Relaxed structures from a DFT study of gaseous MnMe2; name: dimethylmanganese

They can include metastable forms and fragments. An ion may have rearranged or come apart. Learned potentials proposed many of the starting structures.

The neutral form of MnMe2 (2 C, 6 H and 1 Mn atoms, sextet), relaxed in ωB97X-D3(BJ):
9
pbc="F F F"
Mn 0.007 -0.004 -0.001
C 0.512 0.486 1.962
H -0.273 1.07 2.458
H 0.68 -0.402 2.583
H 1.429 1.085 2.019
C -0.511 -0.487 -1.962
H 0.262 -0.191 -2.682
H -0.669 -1.563 -2.098
H -1.437 0.007 -2.28

The cation of MnMe2 (2 C, 6 H and 1 Mn atoms, charge +1, quintet), relaxed in ωB97X-D3(BJ):
9
pbc="F F F"
Mn 0.904 -0.895 -0.027
C 0.359 0.354 1.397
H -0.663 0.145 1.709
H 1.081 0.096 2.186
H 0.48 1.386 1.069
C -0.393 -0.321 -1.396
H -0.202 0.712 -1.684
H -0.154 -1.017 -2.213
H -1.413 -0.46 -1.04

The anion of MnMe2 (2 C, 6 H and 1 Mn atoms, charge -1, quintet), relaxed in ωB97X-D3(BJ):
9
pbc="F F F"
Mn 0 0 0
C 0.528 0.511 1.963
H -0.271 1.074 2.469
H 0.733 -0.38 2.577
H 1.433 1.138 1.995
C -0.528 -0.511 -1.963
H 0.189 -0.112 -2.697
H -0.564 -1.602 -2.108
H -1.52 -0.117 -2.237
